Relaxed crystal structures

TiSe (P63/mmc), relaxed in r2SCAN:
{"group": "P6_3/mmc", "cell": {"a": 3.549, "c": 6.62}, "sites": [["Ti", "2a", 0, 0, 0], ["Se", "2c", "1/3", "2/3", 0.25]]}

TiTeSe (P21/m), relaxed in r2SCAN:
{"group": "P2_1/m", "cell": {"a": 6.397, "b": 3.667, "c": 6.827, "beta": 92.8}, "sites": [["Ti", "2e", 0.2362, 0.25, 0.0039], ["Se", "2e", 0.9035, 0.25, 0.7816], ["Te", "2e", 0.5941, 0.25, 0.253]]}

TiTeSe (P-3m1), relaxed in r2SCAN:
{"group": "P-3m1", "cell": {"a": 3.669, "c": 13.242}, "sites": [["Ti", "1a", 0, 0, 0], ["Ti", "1b", 0, 0, 0.5], ["Se", "2d", "1/3", "2/3", 0.1114], ["Te", "2d", "1/3", "2/3", 0.6328]]}

TiTeSe (P3m1), relaxed in r2SCAN:
{"group": "P3m1", "cell": {"a": 3.678, "c": 6.667}, "sites": [["Ti", "1a", 0, 0, 0], ["Se", "1b", "1/3", "2/3", 0.2084], ["Te", "1c", "2/3", "1/3", 0.7276]]}

Ti2Se2S (R-3m), relaxed in r2SCAN:
{"group": "R-3m", "cell": {"a": 3.542, "c": 27.351}, "sites": [["S", "3a", 0, 0, 0], ["Ti", "6c", 0, 0, 0.384], ["Se", "6c", 0, 0, 0.2266]]}

Ti2Se2S (Immm), relaxed in r2SCAN:
{"group": "Immm", "cell": {"a": 3.517, "b": 10.66, "c": 5.154}, "sites": [["Ti", "4g", 0, 0.3448, 0], ["S", "2c", 0.5, 0.5, 0], ["Se", "4h", 0, 0.3356, 0.5]]}

Ti2Se2S (Immm), relaxed in PBEsol:
{"group": "Immm", "cell": {"a": 3.446, "b": 10.444, "c": 5.079}, "sites": [["Ti", "4g", 0, 0.3409, 0], ["S", "2c", 0.5, 0.5, 0], ["Se", "4h", 0, 0.3433, 0.5]]}

TiTeSe (F-43m), relaxed in r2SCAN:
{"group": "F-43m", "cell": {"a": 10.749}, "sites": [["Ti", "16e", 0.6174, 0.6174, 0.6174], ["Se", "16e", 0.3796, 0.3796, 0.3796], ["Te", "16e", 0.8765, 0.8765, 0.8765]]}

Ti2Se2S (P21/m), relaxed in r2SCAN:
{"group": "P2_1/m", "cell": {"a": 6.411, "b": 3.583, "c": 9.009, "beta": 102.96}, "sites": [["Ti", "2e", 0.2904, 0.25, 0.0046], ["Ti", "2e", 0.1258, 0.25, 0.6373], ["Se", "2e", 0.5236, 0.25, 0.8129], ["Se", "2e", 0.9666, 0.25, 0.1602], ["S", "2e", 0.7622, 0.25, 0.5007]]}

TiTeSe (P2/m), relaxed in r2SCAN:
{"group": "P2/m", "cell": {"a": 6.381, "b": 3.642, "c": 6.76, "beta": 87.33}, "sites": [["Ti", "1a", 0, 0, 0], ["Ti", "1e", 0.5, 0.5, 0], ["Te", "2m", 0.3196, 0, 0.2648], ["Se", "2n", 0.8209, 0.5, 0.2144]]}
